Relaxed structures from a DFT study of Si on Ru's site in Ru (P63/mmc)

They can include metastable forms and reference structures, such as a clean host or a free molecule. Learned potentials proposed many of the starting structures, and made any amorphous part.

A periodic cell (Ru215Si), relaxed in r2SCAN:
216
Lattice="12.1703 -7.0265 0 0 -14.0531 0 0 0 -17.0541" pbc="T T T"
Ru 9.461 -19.505 -15.988
Ru 8.113 -17.176 -15.988
Ru 10.805 -17.179 -15.988
Ru 4.055 -14.833 -15.988
Ru 6.759 -14.834 -15.988
Ru 9.473 -14.848 -15.988
Si 0 -12.492 -15.988
Ru 2.709 -12.479 -15.988
Ru 5.393 -12.491 -15.988
Ru 8.114 -12.492 -15.988
Ru 10.819 -12.493 -15.988
Ru 1.366 -10.152 -15.988
Ru 4.058 -10.149 -15.988
Ru 6.762 -10.148 -15.988
Ru 9.474 -10.136 -15.988
Ru 0 -7.81 -15.988
Ru 2.697 -7.821 -15.988
Ru 5.411 -7.807 -15.988
Ru 8.116 -7.806 -15.988
Ru 10.827 -7.817 -15.988
Ru 1.352 -5.467 -15.988
Ru 4.057 -5.465 -15.988
Ru 6.777 -5.465 -15.988
Ru 0 -3.124 -15.988
Ru 2.696 -3.109 -15.988
Ru 5.408 -3.121 -15.988
Ru 1.343 -0.791 -15.988
Ru 9.463 -17.955 -13.854
Ru 5.407 -15.613 -13.857
Ru 8.113 -15.614 -13.855
Ru 10.818 -15.615 -13.855
Ru 4.057 -13.272 -13.855
Ru 6.761 -13.271 -13.858
Ru 9.465 -13.273 -13.858
Ru 2.707 -10.929 -13.854
Ru 5.41 -10.93 -13.855
Ru 8.115 -10.931 -13.858
Ru 10.818 -10.931 -13.855
Ru 1.352 -8.588 -13.855
Ru 4.057 -8.588 -13.855
Ru 6.763 -8.587 -13.857
Ru 9.466 -8.588 -13.855
Ru 0 -6.248 -13.857
Ru 2.706 -6.247 -13.858
Ru 5.409 -6.244 -13.858
Ru 8.114 -6.245 -13.855
Ru 1.352 -3.904 -13.855
Ru 4.055 -3.904 -13.858
Ru 6.761 -3.903 -13.855
Ru 0 -1.564 -13.854
Ru 2.704 -1.561 -13.855
Ru 10.828 -20.293 -13.849
Ru 1.343 -13.267 -13.849
Ru 0 -10.941 -13.849
Ru 8.115 -17.177 -11.726
Ru 10.817 -17.175 -11.721
Ru 4.056 -14.833 -11.726
Ru 6.76 -14.834 -11.725
Ru 9.466 -14.833 -11.724
Ru 0 -12.492 -11.739
Ru 2.706 -12.491 -11.721
Ru 5.41 -12.492 -11.724
Ru 8.114 -12.492 -11.727
Ru 10.819 -12.493 -11.725
Ru 4.056 -10.15 -11.726
Ru 1.354 -10.149 -11.721
Ru 6.762 -10.148 -11.725
Ru 9.465 -10.15 -11.724
Ru 0 -7.808 -11.726
Ru 2.705 -7.807 -11.724
Ru 5.41 -7.807 -11.725
Ru 8.114 -7.807 -11.726
Ru 10.818 -7.809 -11.721
Ru 1.352 -5.466 -11.725
Ru 4.057 -5.465 -11.727
Ru 6.761 -5.465 -11.724
Ru 9.464 -5.464 -11.721
Ru 0 -3.122 -11.726
Ru 2.705 -3.123 -11.724
Ru 5.409 -3.122 -11.725
Ru 1.352 -0.782 -11.721
Ru 9.468 -17.958 -9.6
Ru 5.409 -15.614 -9.592
Ru 8.114 -15.615 -9.593
Ru 10.817 -15.614 -9.591
Ru 1.351 -13.272 -9.595
Ru 4.058 -13.271 -9.591
Ru 6.762 -13.273 -9.593
Ru 9.466 -13.272 -9.593
Ru 0 -10.931 -9.595
Ru 2.703 -10.931 -9.6
Ru 5.409 -10.93 -9.593
Ru 8.113 -10.93 -9.593
Ru 10.818 -10.93 -9.593
Ru 1.354 -8.588 -9.591
Ru 4.057 -8.588 -9.593
Ru 6.762 -8.588 -9.592
Ru 9.466 -8.589 -9.591
Ru 0 -6.246 -9.592
Ru 2.704 -6.245 -9.593
Ru 5.409 -6.247 -9.593
Ru 8.113 -6.245 -9.591
Ru 10.819 -6.245 -9.595
Ru 1.352 -3.903 -9.593
Ru 4.058 -3.903 -9.593
Ru 6.762 -3.904 -9.593
Ru 0 -1.559 -9.6
Ru 2.704 -1.563 -9.591
Ru 8.116 -17.177 -7.461
Ru 10.818 -17.177 -7.461
Ru 4.057 -14.834 -7.461
Ru 6.761 -14.835 -7.461
Ru 9.466 -14.834 -7.461
Ru 0 -12.492 -7.461
Ru 2.704 -12.491 -7.461
Ru 5.409 -12.492 -7.461
Ru 8.114 -12.492 -7.461
Ru 10.819 -12.491 -7.461
Ru 1.353 -10.15 -7.461
Ru 4.054 -10.151 -7.461
Ru 6.761 -10.149 -7.461
Ru 9.466 -10.149 -7.461
Ru 0 -7.807 -7.461
Ru 2.704 -7.807 -7.461
Ru 5.409 -7.808 -7.461
Ru 8.113 -7.808 -7.461
Ru 10.819 -7.807 -7.461
Ru 1.351 -5.465 -7.461
Ru 4.057 -5.465 -7.461
Ru 6.762 -5.465 -7.461
Ru 9.466 -5.464 -7.461
Ru 0 -3.12 -7.461
Ru 2.705 -3.123 -7.461
Ru 5.41 -3.122 -7.461
Ru 1.351 -0.781 -7.461
Ru 9.468 -17.958 -5.322
Ru 5.409 -15.614 -5.33
Ru 8.114 -15.615 -5.329
Ru 10.817 -15.614 -5.331
Ru 1.351 -13.272 -5.327
Ru 4.058 -13.271 -5.331
Ru 6.762 -13.273 -5.329
Ru 9.466 -13.272 -5.329
Ru 0 -10.931 -5.327
Ru 2.703 -10.931 -5.322
Ru 5.409 -10.93 -5.329
Ru 8.113 -10.93 -5.329
Ru 10.818 -10.93 -5.329
Ru 1.354 -8.588 -5.331
Ru 4.057 -8.588 -5.329
Ru 6.762 -8.588 -5.33
Ru 9.466 -8.589 -5.331
Ru 0 -6.246 -5.33
Ru 2.704 -6.245 -5.329
Ru 5.409 -6.247 -5.329
Ru 8.113 -6.245 -5.331
Ru 10.819 -6.245 -5.327
Ru 1.352 -3.903 -5.329
Ru 4.058 -3.903 -5.329
Ru 6.762 -3.904 -5.329
Ru 0 -1.559 -5.322
Ru 2.704 -1.563 -5.331
Ru 8.115 -17.177 -3.196
Ru 10.817 -17.175 -3.201
Ru 4.056 -14.833 -3.197
Ru 6.76 -14.834 -3.197
Ru 9.466 -14.833 -3.198
Ru 0 -12.492 -3.184
Ru 2.706 -12.491 -3.201
Ru 5.41 -12.492 -3.198
Ru 8.114 -12.492 -3.196
Ru 10.819 -12.493 -3.197
Ru 4.056 -10.15 -3.196
Ru 1.354 -10.149 -3.201
Ru 6.762 -10.148 -3.197
Ru 9.465 -10.15 -3.198
Ru 0 -7.808 -3.197
Ru 2.705 -7.807 -3.198
Ru 5.41 -7.807 -3.197
Ru 8.114 -7.807 -3.197
Ru 10.818 -7.809 -3.201
Ru 1.352 -5.466 -3.197
Ru 4.057 -5.465 -3.196
Ru 6.761 -5.465 -3.198
Ru 9.464 -5.464 -3.201
Ru 0 -3.122 -3.196
Ru 2.705 -3.123 -3.198
Ru 5.409 -3.122 -3.197
Ru 1.352 -0.782 -3.201
Ru 10.828 -20.293 -1.073
Ru 9.463 -17.955 -1.069
Ru 5.407 -15.613 -1.066
Ru 8.113 -15.614 -1.067
Ru 10.818 -15.615 -1.067
Ru 1.343 -13.267 -1.073
Ru 4.057 -13.272 -1.067
Ru 6.761 -13.271 -1.064
Ru 9.465 -13.273 -1.064
Ru 0 -10.941 -1.073
Ru 2.707 -10.929 -1.069
Ru 5.41 -10.93 -1.067
Ru 8.115 -10.931 -1.064
Ru 10.818 -10.931 -1.067
Ru 1.352 -8.588 -1.067
Ru 4.057 -8.588 -1.067
Ru 6.763 -8.587 -1.066
Ru 9.466 -8.588 -1.067
Ru 0 -6.248 -1.066
Ru 2.706 -6.247 -1.064
Ru 5.409 -6.244 -1.064
Ru 8.114 -6.245 -1.067
Ru 1.352 -3.904 -1.067
Ru 4.055 -3.904 -1.064
Ru 6.761 -3.903 -1.067
Ru 0 -1.564 -1.069
Ru 2.704 -1.561 -1.067
